Relaxed structures from a DFT study of Al on Ga's site next to interstitial O in InGaZnO4 (P2/m); Ga and Zn ordered in rows

They can include metastable forms, forms that only their symmetry keeps from distorting, and reference structures, such as a clean host or a free molecule. Many lattices were held, and may come from another functional. Learned potentials proposed many of the starting structures, and made any amorphous part.

A supercell with the defect (1 Al, 23 Ga, 24 In, 97 O and 24 Zn atoms, charge +1, net moment 1 μB), relaxed in HSE06:
169
Lattice="-6.6269 -7.6318 8.5523 -6.6422 7.5823 -8.6074 -3.3892 -9.5682 -8.6349" pbc="T T T"
O -9.94 -1.956 -14.888
O -8.238 -2.983 -12.883
O -9.933 -0.026 -12.893
O -13.343 -5.79 -12.818
O -6.707 -5.786 -12.815
O -10.001 -5.749 -12.691
O -11.649 -2.86 -12.69
O -8.314 2.827 -12.647
In -9.856 -2.01 -11.989
In -11.67 -4.817 -11.677
In -8.341 -4.841 -11.666
In -8.319 0.905 -11.656
O -11.694 -6.735 -10.696
O -6.703 -3.881 -10.676
O -8.37 -1.061 -10.738
O -8.356 -6.734 -10.563
O -9.994 -3.796 -10.616
Zn -11.665 -6.718 -8.705
Zn -5.051 -6.705 -8.715
Ga -10.041 -3.839 -8.657
Zn -6.714 -3.839 -8.69
Zn -8.415 -1.019 -8.736
Ga -13.333 -9.609 -8.645
Ga -6.727 -9.583 -8.635
Ga -14.987 -6.748 -8.641
Ga -8.377 -6.715 -8.622
Ga -5.057 -0.998 -8.593
Ga -6.706 1.836 -8.585
O -13.375 -7.723 -8.467
O -8.44 -4.828 -8.456
O -6.756 -7.7 -8.393
O -11.624 -4.772 -8.353
O -10.166 -1.965 -8.362
O -6.731 3.721 -8.389
O -9.964 -7.648 -8.322
O -4.989 -4.774 -8.291
O -6.677 -1.896 -8.329
O -8.316 0.912 -8.329
Al -11.731 -1.068 -8.194
O -13.35 -9.614 -6.53
O -14.993 -6.754 -6.54
O -8.382 -6.727 -6.462
O -3.382 -3.85 -6.47
O -6.758 -9.603 -6.413
O -9.958 -9.541 -6.386
O -11.585 -6.683 -6.365
O -10.042 -3.895 -6.445
O -6.645 -3.796 -6.382
O -11.712 -1.058 -6.357
O -5.077 -1.025 -6.446
O -6.728 1.826 -6.442
O -8.36 4.688 -6.43
O -4.923 4.739 -6.354
Ga -14.937 -10.574 -6.275
O -4.965 -6.64 -6.268
O -13.247 -3.881 -6.297
O -8.292 -0.963 -6.329
O -9.928 1.879 -6.321
Ga -8.365 -10.542 -6.213
Ga -9.978 -7.662 -6.161
Ga -3.332 -7.628 -6.216
Ga -5.009 -4.738 -6.215
Zn -11.66 -10.548 -6.112
Zn -5.041 -10.522 -6.115
Zn -13.299 -7.682 -6.103
Zn -6.685 -7.657 -6.111
Ga -11.629 -4.815 -6.126
Zn -8.34 -4.8 -6.05
Ga -6.681 -1.923 -6.134
Ga -8.323 0.911 -6.124
Zn -5.007 0.918 -6.057
Zn -9.959 -1.986 -6.001
Zn -3.372 -1.923 -6.032
Zn -6.648 3.766 -6.045
O -8.418 -10.58 -4.263
O -5.007 -4.652 -4.268
O -9.966 -7.677 -4.218
O -11.627 -4.821 -4.186
O -13.305 -1.974 -4.169
O -6.674 -1.93 -4.191
O -8.313 0.918 -4.181
O -9.995 -13.397 -4.115
O -11.633 -10.531 -4.128
O -13.275 -7.667 -4.12
O -6.6 -7.679 -4.076
O -8.282 -4.806 -4.064
O -4.974 0.948 -4.069
O -9.952 -1.948 -4.042
O -3.325 -1.893 -4.046
O -11.595 0.908 -4.045
In -4.97 -6.545 -3.38
In -6.796 -9.636 -3.261
In -11.669 -12.45 -3.138
In -8.368 -12.461 -3.084
In -13.276 -9.591 -3.115
In -10.016 -9.581 -3.097
In -11.63 -6.724 -3.101
In -8.301 -6.719 -3.057
In -13.29 -3.878 -3.071
In -9.968 -3.869 -3.052
In -8.309 -0.983 -3.053
In -5.005 -0.967 -3.064
In -9.949 1.87 -3.053
In -6.643 1.885 -3.066
In -3.327 1.888 -3.06
In -6.666 -3.82 -3.049
In -3.328 -3.788 -3.035
In -11.623 -1.009 -3.049
In -1.682 -0.955 -3.032
O -11.703 -14.36 -2.122
O -6.722 -11.461 -2.114
O -8.338 -8.663 -2.11
O -9.984 -5.795 -2.076
O -3.409 -5.736 -2.121
O -11.651 -2.929 -2.065
O -5.022 -2.878 -2.052
O -6.664 -0.028 -2.059
O -8.365 -14.348 -1.97
O -10.014 -11.487 -1.99
O -11.646 -8.622 -1.989
O -4.392 -8.246 -1.987
O -13.299 -5.787 -1.978
O -6.583 -5.78 -1.998
O -8.306 -2.899 -1.945
O -1.677 -2.855 -1.908
O -9.955 -0.039 -1.943
O -3.332 -0.005 -1.923
O -5.442 -8.853 -1.493
Ga -10.004 -11.474 -0.051
Zn -6.689 -11.448 -0.11
Zn -8.327 -8.641 -0.107
Zn -9.97 -5.784 -0.09
Zn -3.395 -5.789 -0.121
Zn -11.625 -2.934 -0.086
Zn -4.989 -2.904 -0.068
Zn -6.639 -0.017 -0.076
Ga -6.647 -5.803 -0.043
Ga -8.306 -2.922 -0.005
Ga -1.7 -2.894 0.027
O -8.393 -12.444 0.127
O -10.059 -9.592 0.139
O -11.708 -6.751 0.168
O -6.7 -3.921 0.169
O -8.341 -1.035 0.18
O -1.731 -0.992 0.247
O -9.975 -15.264 0.28
O -5.083 -6.845 0.251
O -8.25 -6.709 0.257
O -9.906 -3.844 0.281
O -3.288 -3.844 0.3
O -11.566 -0.966 0.287
O -4.925 -0.949 0.32
O -6.655 -9.55 0.474
O -8.332 -2.922 2.138
O -6.699 -5.784 2.16
O -9.901 -5.736 2.232
O -4.923 -2.86 2.243
O -8.293 -8.567 2.307
Ga -9.932 -3.853 2.431
Zn -8.328 -12.42 2.53
Ga -6.715 -9.588 2.532
Ga -8.294 -6.697 2.466
Zn -6.635 -3.85 2.533
Ga -3.312 -3.825 2.479
Zn -4.998 -6.654 2.602
O -8.298 -6.687 4.406
In -6.637 -5.736 5.528
O -6.665 -7.648 6.532
Zn -6.637 -7.642 8.495
